Relaxed structures from a DFT study of CF3 adsorbed on α-quartz SiO2(0001) with 9.7 geminal silanols per nm²

They can include metastable forms and reference structures, such as a clean host or a free molecule. Learned potentials proposed many of the starting structures, and made any amorphous part.

A slab (CF3H28O84Si35, net moment 1 μB), relaxed in r2SCAN+rVV10 with the first 56 atoms held:
151
Lattice="12.8783 0 0 -6.4392 11.153 0 0 0 26" pbc="T T F"
O 4.898 0.035 5
H 0.004 0.703 5.009
O 0.299 1.628 5
H 8.283 2.296 5.009
O 8.578 3.221 5
H 3.683 3.89 5.009
O 3.978 4.815 5
H -0.916 5.483 5.009
O -0.621 6.408 5
H 7.363 7.076 5.009
O 7.658 8.001 5
H 2.764 8.669 5.009
O 3.058 9.595 5
H -1.836 10.263 5.009
H 6.634 0.006 5.192
H 2.035 1.599 5.192
H 10.314 3.192 5.192
H 5.714 4.786 5.192
H 1.115 6.379 5.192
H -3.485 7.972 5.192
H 4.794 9.565 5.192
O 7.541 0.274 5.441
O 2.942 1.867 5.441
O -1.658 3.46 5.441
O 6.621 5.053 5.441
O 2.022 6.647 5.441
O -2.578 8.24 5.441
O 5.701 9.833 5.441
Si 4.106 0.968 6.098
Si -0.493 2.562 6.098
Si 7.786 4.155 6.098
Si 3.187 5.748 6.098
Si -1.413 7.341 6.098
Si 6.866 8.935 6.098
Si 2.267 10.528 6.098
O 9.677 0.513 6.697
O 5.077 2.107 6.697
O 0.478 3.7 6.697
O 8.757 5.293 6.697
O 4.157 6.887 6.697
O -0.442 8.48 6.697
O -5.042 10.073 6.697
O -0.869 1.538 7.291
O 7.41 3.131 7.291
O 2.81 4.724 7.291
O -1.789 6.317 7.291
O 6.49 7.911 7.291
O 1.891 9.504 7.291
O -2.709 11.097 7.291
Si 10.744 0.739 7.89
Si 6.144 2.333 7.89
Si 1.545 3.926 7.89
Si -3.054 5.519 7.89
Si 5.224 7.113 7.89
Si 0.625 8.706 7.89
Si -3.974 10.299 7.89
O 6.622 0.913 8.482
O 2.017 2.506 8.483
O 10.296 4.099 8.486
O 5.696 5.693 8.485
O 1.097 7.286 8.484
O -3.502 8.879 8.485
O 4.777 10.472 8.486
O 10.065 1.574 9.095
O 5.466 3.167 9.096
O 0.866 4.761 9.096
O 9.146 6.354 9.095
O 4.545 7.947 9.095
O -0.052 9.541 9.096
O -4.652 11.134 9.096
Si 1.748 1.476 9.699
Si 10.026 3.068 9.7
Si 5.427 4.662 9.699
Si 0.827 6.255 9.699
Si -3.772 7.848 9.7
Si 4.505 9.441 9.699
Si -0.089 11.037 9.696
O 4.896 0.097 10.366
O 0.296 1.683 10.375
O 8.574 3.274 10.377
O 3.975 4.869 10.375
O -0.623 6.465 10.377
O 7.654 8.056 10.376
O 3.053 9.649 10.375
O 7.49 0.12 10.818
O 2.891 1.717 10.816
O -1.709 3.304 10.819
O 6.57 4.899 10.818
O 1.971 6.493 10.817
O -2.63 8.085 10.819
O 5.647 9.676 10.82
Si 4.189 1.033 11.479
Si -0.41 2.625 11.484
Si 7.867 4.217 11.486
Si 3.269 5.812 11.484
Si -1.332 7.406 11.487
Si 6.945 8.996 11.486
Si 2.348 10.591 11.485
O 9.86 0.531 11.988
O 5.257 2.125 11.993
O 0.658 3.721 11.987
O 8.938 5.312 11.989
O 4.339 6.907 11.987
O -0.265 8.503 11.993
O -4.868 10.095 11.991
O 3.74 0.191 12.782
O -0.858 1.796 12.798
O 7.416 3.391 12.8
O 2.819 4.986 12.798
O -1.781 6.576 12.799
O 6.499 8.167 12.799
O 1.898 9.764 12.799
Si 10.77 0.889 13.282
Si 6.168 2.483 13.287
Si 1.571 4.077 13.281
Si -3.03 5.668 13.283
Si 5.248 7.262 13.283
Si 0.648 8.858 13.286
Si -3.945 10.444 13.279
O 6.913 1.235 13.997
O 2.316 2.825 13.986
O -2.288 4.418 13.993
O 5.985 6.012 13.996
O 1.391 7.606 13.993
O -3.207 9.192 13.987
O 5.073 10.793 13.995
H 6.499 0.372 14.198
H 1.905 1.961 14.184
H 10.181 3.55 14.182
H 5.576 5.143 14.183
H 0.982 6.739 14.183
H -3.619 8.326 14.182
H 4.663 9.925 14.183
O 1.575 0.187 14.297
H 8.89 1.591 14.281
O 9.845 1.786 14.29
H 4.292 3.177 14.294
O 5.245 3.382 14.295
H -0.307 4.775 14.285
O 0.647 4.97 14.293
H 7.97 6.368 14.285
O 8.923 6.563 14.293
H 3.369 7.967 14.282
O 4.323 8.162 14.289
H -1.225 9.568 14.294
O -0.27 9.754 14.3
H -5.819 11.149 14.286
F 4.216 0.63 15.662
C 3.57 0.624 16.822
F 2.694 1.605 16.879
F -3.431 10.609 17.045

A slab (CF3H28O84Si35, net moment 1 μB), relaxed in r2SCAN+rVV10 with the first 56 atoms held:
151
Lattice="12.8783 0 0 -6.4392 11.153 0 0 0 26" pbc="T T F"
O 4.898 0.035 5
H 0.004 0.703 5.009
O 0.299 1.628 5
H 8.283 2.296 5.009
O 8.578 3.221 5
H 3.683 3.89 5.009
O 3.978 4.815 5
H -0.916 5.483 5.009
O -0.621 6.408 5
H 7.363 7.076 5.009
O 7.658 8.001 5
H 2.764 8.669 5.009
O 3.058 9.595 5
H -1.836 10.263 5.009
H 6.634 0.006 5.192
H 2.035 1.599 5.192
H 10.314 3.192 5.192
H 5.714 4.786 5.192
H 1.115 6.379 5.192
H -3.485 7.972 5.192
H 4.794 9.565 5.192
O 7.541 0.274 5.441
O 2.942 1.867 5.441
O -1.658 3.46 5.441
O 6.621 5.053 5.441
O 2.022 6.647 5.441
O -2.578 8.24 5.441
O 5.701 9.833 5.441
Si 4.106 0.968 6.098
Si -0.493 2.562 6.098
Si 7.786 4.155 6.098
Si 3.187 5.748 6.098
Si -1.413 7.341 6.098
Si 6.866 8.935 6.098
Si 2.267 10.528 6.098
O 9.677 0.513 6.697
O 5.077 2.107 6.697
O 0.478 3.7 6.697
O 8.757 5.293 6.697
O 4.157 6.887 6.697
O -0.442 8.48 6.697
O -5.042 10.073 6.697
O -0.869 1.538 7.291
O 7.41 3.131 7.291
O 2.81 4.724 7.291
O -1.789 6.317 7.291
O 6.49 7.911 7.291
O 1.891 9.504 7.291
O -2.709 11.097 7.291
Si 10.744 0.739 7.89
Si 6.144 2.333 7.89
Si 1.545 3.926 7.89
Si -3.054 5.519 7.89
Si 5.224 7.113 7.89
Si 0.625 8.706 7.89
Si -3.974 10.299 7.89
O 6.617 0.913 8.484
O 2.017 2.506 8.484
O 10.297 4.099 8.485
O 5.697 5.693 8.486
O 1.101 7.286 8.483
O -3.502 8.879 8.483
O 4.777 10.472 8.485
O 10.066 1.574 9.096
O 5.465 3.167 9.095
O 0.867 4.761 9.096
O 9.146 6.354 9.096
O 4.545 7.948 9.095
O -0.053 9.54 9.096
O -4.653 11.134 9.095
Si 1.748 1.475 9.699
Si 10.027 3.068 9.7
Si 5.426 4.662 9.699
Si 0.829 6.256 9.697
Si -3.772 7.848 9.698
Si 4.507 9.442 9.7
Si -0.092 11.035 9.698
O 4.895 0.089 10.373
O 0.297 1.685 10.378
O 8.575 3.276 10.376
O 3.974 4.87 10.374
O -0.624 6.466 10.368
O 7.655 8.056 10.375
O 3.055 9.65 10.376
O 7.49 0.121 10.816
O 2.891 1.713 10.817
O -1.709 3.306 10.819
O 6.568 4.896 10.82
O 1.97 6.492 10.818
O -2.628 8.089 10.816
O 5.651 9.679 10.818
Si 4.189 1.032 11.482
Si -0.411 2.627 11.487
Si 7.867 4.215 11.486
Si 3.268 5.811 11.484
Si -1.332 7.403 11.481
Si 6.949 8.998 11.484
Si 2.348 10.593 11.484
O 9.857 0.534 11.988
O 5.259 2.126 11.986
O 0.656 3.724 11.993
O 8.933 5.311 11.993
O 4.338 6.907 11.987
O -0.262 8.497 11.991
O -4.859 10.093 11.987
O 3.741 0.204 12.797
O -0.861 1.797 12.799
O 7.418 3.385 12.799
O 2.821 4.982 12.798
O -1.782 6.567 12.786
O 6.498 8.17 12.797
O 1.895 9.768 12.798
Si 10.768 0.889 13.283
Si 6.167 2.481 13.282
Si 1.571 4.077 13.285
Si -3.03 5.669 13.284
Si 5.249 7.263 13.281
Si 0.652 8.852 13.282
Si -3.946 10.447 13.28
O 6.906 1.228 13.993
O 2.313 2.823 13.99
O -2.291 4.419 13.998
O 5.99 6.013 13.991
O 1.408 7.606 13.984
O -3.199 9.197 13.984
O 5.07 10.792 13.992
H 6.496 0.363 14.187
H 1.904 1.956 14.18
H 10.178 3.551 14.184
H 5.58 5.145 14.181
H 0.993 6.745 14.194
H -3.606 8.33 14.185
H 4.661 9.924 14.182
O 1.569 0.187 14.293
H 8.89 1.588 14.285
O 9.844 1.784 14.293
H 4.289 3.182 14.282
O 5.243 3.377 14.291
H -0.299 4.788 14.299
O 0.656 4.973 14.302
H 7.969 6.376 14.274
O 8.924 6.568 14.292
H 3.37 7.964 14.281
O 4.324 8.16 14.29
H -1.235 9.554 14.264
O -0.278 9.736 14.3
H -5.824 11.147 14.283
F -1.193 7.093 15.614
C -1.071 7.679 16.798
F -1.833 8.751 16.872
F 0.187 7.959 17.059

A slab (CF3H28O84Si35, net moment 1 μB), relaxed in r2SCAN+rVV10 with the first 56 atoms held:
151
Lattice="12.8783 0 0 -6.4392 11.153 0 0 0 26" pbc="T T F"
O 4.898 0.035 5
H 0.004 0.703 5.009
O 0.299 1.628 5
H 8.283 2.296 5.009
O 8.578 3.221 5
H 3.683 3.89 5.009
O 3.978 4.815 5
H -0.916 5.483 5.009
O -0.621 6.408 5
H 7.363 7.076 5.009
O 7.658 8.001 5
H 2.764 8.669 5.009
O 3.058 9.595 5
H -1.836 10.263 5.009
H 6.634 0.006 5.192
H 2.035 1.599 5.192
H 10.314 3.192 5.192
H 5.714 4.786 5.192
H 1.115 6.379 5.192
H -3.485 7.972 5.192
H 4.794 9.565 5.192
O 7.541 0.274 5.441
O 2.942 1.867 5.441
O -1.658 3.46 5.441
O 6.621 5.053 5.441
O 2.022 6.647 5.441
O -2.578 8.24 5.441
O 5.701 9.833 5.441
Si 4.106 0.968 6.098
Si -0.493 2.562 6.098
Si 7.786 4.155 6.098
Si 3.187 5.748 6.098
Si -1.413 7.341 6.098
Si 6.866 8.935 6.098
Si 2.267 10.528 6.098
O 9.677 0.513 6.697
O 5.077 2.107 6.697
O 0.478 3.7 6.697
O 8.757 5.293 6.697
O 4.157 6.887 6.697
O -0.442 8.48 6.697
O -5.042 10.073 6.697
O -0.869 1.538 7.291
O 7.41 3.131 7.291
O 2.81 4.724 7.291
O -1.789 6.317 7.291
O 6.49 7.911 7.291
O 1.891 9.504 7.291
O -2.709 11.097 7.291
Si 10.744 0.739 7.89
Si 6.144 2.333 7.89
Si 1.545 3.926 7.89
Si -3.054 5.519 7.89
Si 5.224 7.113 7.89
Si 0.625 8.706 7.89
Si -3.974 10.299 7.89
O 6.622 0.913 8.481
O 2.017 2.506 8.484
O 10.297 4.099 8.484
O 5.695 5.692 8.484
O 1.097 7.286 8.485
O -3.503 8.879 8.485
O 4.777 10.472 8.485
O 10.066 1.574 9.095
O 5.466 3.166 9.096
O 0.866 4.761 9.095
O 9.146 6.354 9.096
O 4.545 7.947 9.095
O -0.052 9.541 9.096
O -4.651 11.134 9.096
Si 1.748 1.475 9.699
Si 10.027 3.068 9.698
Si 5.427 4.661 9.699
Si 0.828 6.255 9.699
Si -3.772 7.848 9.699
Si 4.506 9.441 9.699
Si -0.089 11.037 9.695
O 4.896 0.096 10.364
O 0.296 1.682 10.375
O 8.574 3.276 10.374
O 3.975 4.868 10.377
O -0.623 6.466 10.379
O 7.654 8.055 10.376
O 3.053 9.649 10.376
O 7.491 0.121 10.816
O 2.891 1.716 10.816
O -1.709 3.305 10.817
O 6.571 4.9 10.816
O 1.972 6.492 10.817
O -2.629 8.087 10.818
O 5.648 9.676 10.819
Si 4.19 1.031 11.479
Si -0.411 2.624 11.483
Si 7.868 4.218 11.483
Si 3.269 5.811 11.485
Si -1.332 7.408 11.487
Si 6.946 8.995 11.485
Si 2.348 10.592 11.484
O 9.86 0.532 11.987
O 5.258 2.123 11.992
O 0.66 3.719 11.987
O 8.939 5.313 11.986
O 4.339 6.905 11.989
O -0.266 8.506 11.993
O -4.866 10.091 11.991
O 3.74 0.191 12.781
O -0.86 1.798 12.798
O 7.418 3.391 12.797
O 2.817 4.985 12.799
O -1.782 6.579 12.799
O 6.497 8.168 12.799
O 1.897 9.767 12.799
Si 10.769 0.89 13.282
Si 6.17 2.484 13.284
Si 1.567 4.079 13.282
Si -3.031 5.67 13.281
Si 5.247 7.263 13.284
Si 0.647 8.862 13.286
Si -3.946 10.445 13.28
O 6.916 1.238 13.996
O 2.307 2.828 13.997
O -2.29 4.42 13.992
O 5.987 6.013 13.998
O 1.389 7.609 13.992
O -3.214 9.196 13.998
O 5.073 10.794 13.993
H 6.501 0.377 14.204
H 1.899 1.954 14.164
H 10.179 3.552 14.182
H 5.579 5.144 14.184
H 0.978 6.743 14.184
H -3.623 8.327 14.183
H 4.664 9.926 14.183
H 0.616 0.002 14.278
O 1.57 0.197 14.288
H 8.89 1.591 14.282
O 9.844 1.786 14.29
H 4.29 3.19 14.273
O 5.244 3.387 14.287
H -0.312 4.778 14.283
O 0.642 4.974 14.29
H 7.967 6.368 14.283
O 8.921 6.565 14.29
H 3.369 7.967 14.283
O 4.323 8.162 14.29
H -1.225 9.569 14.303
O -0.27 9.759 14.3
F 4.234 0.698 15.649
C 3.418 1.078 16.627
F 2.932 0.034 17.264
F 4.03 1.907 17.449

A slab (CF3H28O84Si35, net moment 1 μB), relaxed in r2SCAN+rVV10 with the first 56 atoms held:
151
Lattice="12.8783 0 0 -6.4392 11.153 0 0 0 26" pbc="T T F"
O 4.898 0.035 5
H 0.004 0.703 5.009
O 0.299 1.628 5
H 8.283 2.296 5.009
O 8.578 3.221 5
H 3.683 3.89 5.009
O 3.978 4.815 5
H -0.916 5.483 5.009
O -0.621 6.408 5
H 7.363 7.076 5.009
O 7.658 8.001 5
H 2.764 8.669 5.009
O 3.058 9.595 5
H -1.836 10.263 5.009
H 6.634 0.006 5.192
H 2.035 1.599 5.192
H 10.314 3.192 5.192
H 5.714 4.786 5.192
H 1.115 6.379 5.192
H -3.485 7.972 5.192
H 4.794 9.565 5.192
O 7.541 0.274 5.441
O 2.942 1.867 5.441
O -1.658 3.46 5.441
O 6.621 5.053 5.441
O 2.022 6.647 5.441
O -2.578 8.24 5.441
O 5.701 9.833 5.441
Si 4.106 0.968 6.098
Si -0.493 2.562 6.098
Si 7.786 4.155 6.098
Si 3.187 5.748 6.098
Si -1.413 7.341 6.098
Si 6.866 8.935 6.098
Si 2.267 10.528 6.098
O 9.677 0.513 6.697
O 5.077 2.107 6.697
O 0.478 3.7 6.697
O 8.757 5.293 6.697
O 4.157 6.887 6.697
O -0.442 8.48 6.697
O -5.042 10.073 6.697
O -0.869 1.538 7.291
O 7.41 3.131 7.291
O 2.81 4.724 7.291
O -1.789 6.317 7.291
O 6.49 7.911 7.291
O 1.891 9.504 7.291
O -2.709 11.097 7.291
Si 10.744 0.739 7.89
Si 6.144 2.333 7.89
Si 1.545 3.926 7.89
Si -3.054 5.519 7.89
Si 5.224 7.113 7.89
Si 0.625 8.706 7.89
Si -3.974 10.299 7.89
O 6.618 0.914 8.485
O 2.017 2.505 8.484
O 10.297 4.099 8.486
O 5.696 5.693 8.485
O 1.095 7.286 8.487
O -3.498 8.879 8.482
O 4.776 10.471 8.483
O 10.066 1.574 9.096
O 5.466 3.168 9.095
O 0.866 4.76 9.095
O 9.146 6.354 9.095
O 4.547 7.947 9.096
O -0.052 9.542 9.095
O -4.651 11.133 9.096
Si 1.748 1.475 9.699
Si 10.027 3.068 9.7
Si 5.427 4.662 9.7
Si 0.826 6.254 9.701
Si -3.77 7.849 9.697
Si 4.508 9.442 9.698
Si -0.09 11.036 9.7
O 4.898 0.092 10.377
O 0.297 1.682 10.376
O 8.576 3.276 10.377
O 3.975 4.869 10.377
O -0.625 6.46 10.379
O 7.656 8.062 10.37
O 3.056 9.649 10.376
O 7.493 0.12 10.818
O 2.893 1.715 10.815
O -1.708 3.303 10.82
O 6.571 4.899 10.817
O 1.97 6.49 10.819
O -2.628 8.085 10.817
O 5.652 9.685 10.814
Si 4.191 1.036 11.483
Si -0.41 2.622 11.486
Si 7.869 4.219 11.485
Si 3.268 5.81 11.486
Si -1.332 7.404 11.486
Si 6.949 9.002 11.48
Si 2.351 10.591 11.486
O 9.861 0.529 11.993
O 5.26 2.132 11.987
O 0.659 3.719 11.99
O 8.938 5.315 11.989
O 4.335 6.906 11.99
O -0.261 8.499 11.988
O -4.861 10.096 11.99
O 3.74 0.21 12.798
O -0.858 1.794 12.8
O 7.42 3.392 12.8
O 2.818 4.982 12.8
O -1.784 6.58 12.802
O 6.496 8.168 12.787
O 1.899 9.762 12.799
Si 10.773 0.887 13.287
Si 6.17 2.486 13.283
Si 1.569 4.076 13.284
Si -3.032 5.671 13.285
Si 5.251 7.264 13.281
Si 0.649 8.857 13.283
Si -3.945 10.451 13.281
O 6.909 1.234 13.992
O 2.308 2.826 13.997
O -2.29 4.422 13.996
O 5.996 6.014 13.988
O 1.39 7.607 13.995
O -3.193 9.197 13.976
O 5.074 10.791 14.002
H 6.499 0.366 14.181
H 1.901 1.957 14.184
H 10.18 3.553 14.185
H 5.586 5.148 14.184
H 0.981 6.738 14.183
H -3.611 8.337 14.175
H 4.667 9.922 14.19
O 1.576 0.191 14.299
H 8.894 1.591 14.286
O 9.848 1.786 14.293
H 4.292 3.187 14.286
O 5.246 3.382 14.293
H -0.31 4.779 14.284
O 0.644 4.975 14.291
H 7.959 6.37 14.266
O 8.915 6.563 14.294
H 3.368 7.965 14.272
O 4.323 8.156 14.293
H -1.23 9.557 14.281
O -0.276 9.754 14.29
H -5.815 11.135 14.306
F 7.07 8.624 15.649
C 7.477 8.169 16.828
F 7.215 6.885 16.954
F -4.123 8.424 17.015
